Relaxed crystal structures

Al3Si (P4/mmm), relaxed in r2SCAN:
{"group": "P4/mmm", "cell": {"a": 4.83, "c": 2.719}, "sites": [["Al", "1a", 0, 0, 0], ["Al", "2e", 0, 0.5, 0.5], ["Si", "1c", 0.5, 0.5, 0]]}

Al3Si (Pmma), relaxed in r2SCAN:
{"group": "Pmma", "cell": {"a": 3.952, "b": 3.919, "c": 35.34}, "sites": [["Si", "2e", 0.25, 0, 0.0188], ["Si", "2f", 0.25, 0.5, 0.0568], ["Si", "2f", 0.75, 0.5, 0.0945], ["Si", "2e", 0.75, 0, 0.1348], ["Al", "2e", 0.25, 0, 0.1812], ["Al", "2f", 0.75, 0.5, 0.1871], ["Al", "2f", 0.25, 0.5, 0.2407], ["Al", "2e", 0.75, 0, 0.2431], ["Al", "2e", 0.25, 0, 0.2993], ["Al", "2f", 0.75, 0.5, 0.2997], ["Al", "2f", 0.25, 0.5, 0.3565], ["Al", "2e", 0.75, 0, 0.357], ["Al", "2e", 0.25, 0, 0.4138], ["Al", "2f", 0.75, 0.5, 0.414], ["Al", "2f", 0.25, 0.5, 0.4712], ["Al", "2e", 0.75, 0, 0.4714]]}

Al3Si (P2/c), relaxed in r2SCAN:
{"group": "P2/c", "cell": {"a": 3.939, "b": 35.582, "c": 3.964, "beta": 90.73}, "sites": [["Si", "2e", 0, 0.0187, 0.25], ["Si", "2f", 0.5, 0.0563, 0.25], ["Si", "2f", 0.5, 0.094, 0.75], ["Si", "2e", 0, 0.1314, 0.75], ["Al", "4g", 0.2521, 0.1893, 0.0101], ["Al", "4g", 0.2475, 0.245, 0.5034], ["Al", "4g", 0.2496, 0.3018, 0.0003], ["Al", "4g", 0.2495, 0.3584, 0.5002], ["Al", "4g", 0.2498, 0.4148, 0.0002], ["Al", "4g", 0.2496, 0.4717, 0.5]]}

Al3Si (Cmmm), relaxed in r2SCAN:
{"group": "Cmmm", "cell": {"a": 3.982, "b": 72.506, "c": 3.919}, "sites": [["Al", "2a", 0, 0, 0], ["Al", "2c", 0.5, 0, 0.5], ["Al", "4j", 0, 0.0278, 0.5], ["Al", "4i", 0.5, 0.0279, 0], ["Al", "4i", 0, 0.0555, 0], ["Al", "4j", 0.5, 0.0556, 0.5], ["Al", "4j", 0, 0.0832, 0.5], ["Al", "4i", 0.5, 0.0833, 0], ["Al", "4i", 0, 0.1107, 0], ["Al", "4j", 0.5, 0.1115, 0.5], ["Al", "4j", 0, 0.1391, 0.5], ["Al", "4i", 0.5, 0.1393, 0], ["Al", "4i", 0, 0.1657, 0], ["Si", "4i", 0.5, 0.1856, 0], ["Si", "4j", 0.5, 0.2041, 0.5], ["Si", "4j", 0, 0.2223, 0.5], ["Si", "4i", 0, 0.2409, 0]]}

Al3Si (P21/m), relaxed in r2SCAN:
{"group": "P2_1/m", "cell": {"a": 6.394, "b": 3.881, "c": 22.294, "beta": 96.62}, "sites": [["Si", "2e", 0.2685, 0.25, 0.0597], ["Si", "2e", 0.7807, 0.75, 0.0482], ["Si", "2e", 0.6311, 0.25, 0.0898], ["Si", "2e", 0.1283, 0.75, 0.0994], ["Al", "2e", 0.8224, 0.75, 0.1724], ["Al", "2e", 0.5352, 0.25, 0.1987], ["Al", "2e", 0.2352, 0.75, 0.2185], ["Al", "2e", 0.956, 0.25, 0.256], ["Al", "2e", 0.6575, 0.75, 0.2837], ["Al", "2e", 0.3703, 0.25, 0.3111], ["Al", "2e", 0.0864, 0.75, 0.3408], ["Al", "2e", 0.7972, 0.25, 0.3706], ["Al", "2e", 0.5088, 0.75, 0.3992], ["Al", "2e", 0.2215, 0.25, 0.4278], ["Al", "2e", 0.9322, 0.75, 0.4564], ["Al", "2e", 0.645, 0.25, 0.4861]]}

Al3Si (P21/m), no spin, relaxed in r2SCAN:
{"group": "P2_1/m", "cell": {"a": 6.425, "b": 3.905, "c": 23.201, "beta": 101.13}, "sites": [["Si", "2e", 0.2893, 0.25, 0.0441], ["Si", "2e", 0.7838, 0.75, 0.0598], ["Si", "2e", 0.6424, 0.25, 0.0939], ["Si", "2e", 0.1516, 0.75, 0.079], ["Al", "2e", 0.3018, 0.75, 0.184], ["Al", "2e", 0.6397, 0.25, 0.2024], ["Al", "2e", 0.9648, 0.75, 0.237], ["Al", "2e", 0.2797, 0.25, 0.2629], ["Al", "2e", 0.601, 0.75, 0.2876], ["Al", "2e", 0.9174, 0.25, 0.3176], ["Al", "2e", 0.237, 0.75, 0.3475], ["Al", "2e", 0.5584, 0.25, 0.3727], ["Al", "2e", 0.8784, 0.75, 0.4028], ["Al", "2e", 0.1983, 0.25, 0.4299], ["Al", "2e", 0.5206, 0.75, 0.4578], ["Al", "2e", 0.8402, 0.25, 0.4858]]}

Al3Si (P21/m), relaxed in r2SCAN:
{"group": "P2_1/m", "cell": {"a": 5.757, "b": 3.845, "c": 25.856, "beta": 87.21}, "sites": [["Si", "2e", 0.3881, 0.25, 0.0497], ["Si", "2e", 0.6236, 0.75, 0.0436], ["Si", "2e", 0.8768, 0.75, 0.1111], ["Si", "2e", 0.1193, 0.25, 0.1197], ["Al", "2e", 0.6701, 0.75, 0.1974], ["Al", "2e", 0.1903, 0.75, 0.1927], ["Al", "2e", 0.4255, 0.25, 0.2512], ["Al", "2e", 0.9281, 0.25, 0.2508], ["Al", "2e", 0.6659, 0.75, 0.307], ["Al", "2e", 0.1655, 0.75, 0.3069], ["Al", "2e", 0.4056, 0.25, 0.3617], ["Al", "2e", 0.9053, 0.25, 0.3611], ["Al", "2e", 0.644, 0.75, 0.4166], ["Al", "2e", 0.1422, 0.75, 0.4166], ["Al", "2e", 0.381, 0.25, 0.4719], ["Al", "2e", 0.8819, 0.25, 0.4722]]}

Al3Si (C2/m), no spin, relaxed in r2SCAN:
{"group": "C2/m", "cell": {"a": 51.634, "b": 3.848, "c": 5.652, "beta": 87.42}, "sites": [["Si", "4i", 0.0184, 0, 0.1195], ["Si", "4i", 0.0178, 0.5, 0.362], ["Si", "4i", 0.0535, 0.5, 0.6072], ["Si", "4i", 0.0561, 0, 0.8631], ["Al", "4i", 0.0975, 0.5, 0.4186], ["Al", "4i", 0.0935, 0.5, 0.9353], ["Al", "4i", 0.124, 0, 0.1719], ["Al", "4i", 0.124, 0, 0.6781], ["Al", "4i", 0.1523, 0.5, 0.4154], ["Al", "4i", 0.1524, 0.5, 0.9148], ["Al", "4i", 0.1799, 0, 0.1561], ["Al", "4i", 0.1798, 0, 0.6547], ["Al", "4i", 0.2079, 0.5, 0.393], ["Al", "4i", 0.2078, 0.5, 0.8934], ["Al", "4i", 0.2358, 0, 0.1312], ["Al", "4i", 0.2359, 0, 0.6319]]}

Al3Si (Pmma), relaxed in r2SCAN:
{"group": "Pmma", "cell": {"a": 3.962, "b": 3.924, "c": 87.67}, "sites": [["Si", "2e", 0.25, 0, 0.0076], ["Si", "2f", 0.25, 0.5, 0.0229], ["Si", "2f", 0.75, 0.5, 0.0381], ["Si", "2e", 0.75, 0, 0.0534], ["Si", "2e", 0.25, 0, 0.0686], ["Si", "2f", 0.25, 0.5, 0.0839], ["Si", "2f", 0.75, 0.5, 0.099], ["Si", "2e", 0.75, 0, 0.1143], ["Si", "2e", 0.25, 0, 0.1295], ["Si", "2f", 0.25, 0.5, 0.1457], ["Al", "2f", 0.75, 0.5, 0.1644], ["Al", "2e", 0.25, 0, 0.1668], ["Al", "2f", 0.25, 0.5, 0.1893], ["Al", "2e", 0.75, 0, 0.1883], ["Al", "2f", 0.75, 0.5, 0.2118], ["Al", "2e", 0.25, 0, 0.2119], ["Al", "2f", 0.25, 0.5, 0.235], ["Al", "2e", 0.75, 0, 0.2348], ["Al", "2f", 0.75, 0.5, 0.258], ["Al", "2e", 0.25, 0, 0.2581], ["Al", "2f", 0.25, 0.5, 0.2811], ["Al", "2e", 0.75, 0, 0.281], ["Al", "2f", 0.75, 0.5, 0.3041], ["Al", "2e", 0.25, 0, 0.3042], ["Al", "2f", 0.25, 0.5, 0.3272], ["Al", "2e", 0.75, 0, 0.3272], ["Al", "2f", 0.75, 0.5, 0.3502], ["Al", "2e", 0.25, 0, 0.3503], ["Al", "2f", 0.25, 0.5, 0.3733], ["Al", "2e", 0.75, 0, 0.3733], ["Al", "2f", 0.75, 0.5, 0.3963], ["Al", "2e", 0.25, 0, 0.3963], ["Al", "2f", 0.25, 0.5, 0.4194], ["Al", "2e", 0.75, 0, 0.4193], ["Al", "2f", 0.75, 0.5, 0.4424], ["Al", "2e", 0.25, 0, 0.4424], ["Al", "2f", 0.25, 0.5, 0.4654], ["Al", "2e", 0.75, 0, 0.4654], ["Al", "2f", 0.75, 0.5, 0.4885], ["Al", "2e", 0.25, 0, 0.4885]]}

Al3Si (Pmma), relaxed in r2SCAN:
{"group": "Pmma", "cell": {"a": 3.966, "b": 3.918, "c": 52.744}, "sites": [["Al", "2e", 0.25, 0, 0.0192], ["Al", "2e", 0.25, 0, 0.0957], ["Al", "2e", 0.25, 0, 0.1724], ["Al", "2e", 0.25, 0, 0.249], ["Al", "2e", 0.25, 0, 0.3241], ["Al", "2e", 0.25, 0, 0.7117], ["Al", "2e", 0.25, 0, 0.789], ["Al", "2e", 0.25, 0, 0.8658], ["Al", "2e", 0.25, 0, 0.9425], ["Al", "2f", 0.25, 0.5, 0.0575], ["Al", "2f", 0.25, 0.5, 0.1341], ["Al", "2f", 0.25, 0.5, 0.2107], ["Al", "2f", 0.25, 0.5, 0.2866], ["Al", "2f", 0.25, 0.5, 0.672], ["Al", "2f", 0.25, 0.5, 0.7507], ["Al", "2f", 0.25, 0.5, 0.8275], ["Al", "2f", 0.25, 0.5, 0.9042], ["Al", "2f", 0.25, 0.5, 0.9808], ["Si", "2e", 0.25, 0, 0.3861], ["Si", "2e", 0.25, 0, 0.4874], ["Si", "2e", 0.25, 0, 0.5887], ["Si", "2f", 0.25, 0.5, 0.3591], ["Si", "2f", 0.25, 0.5, 0.4619], ["Si", "2f", 0.25, 0.5, 0.5633]]}
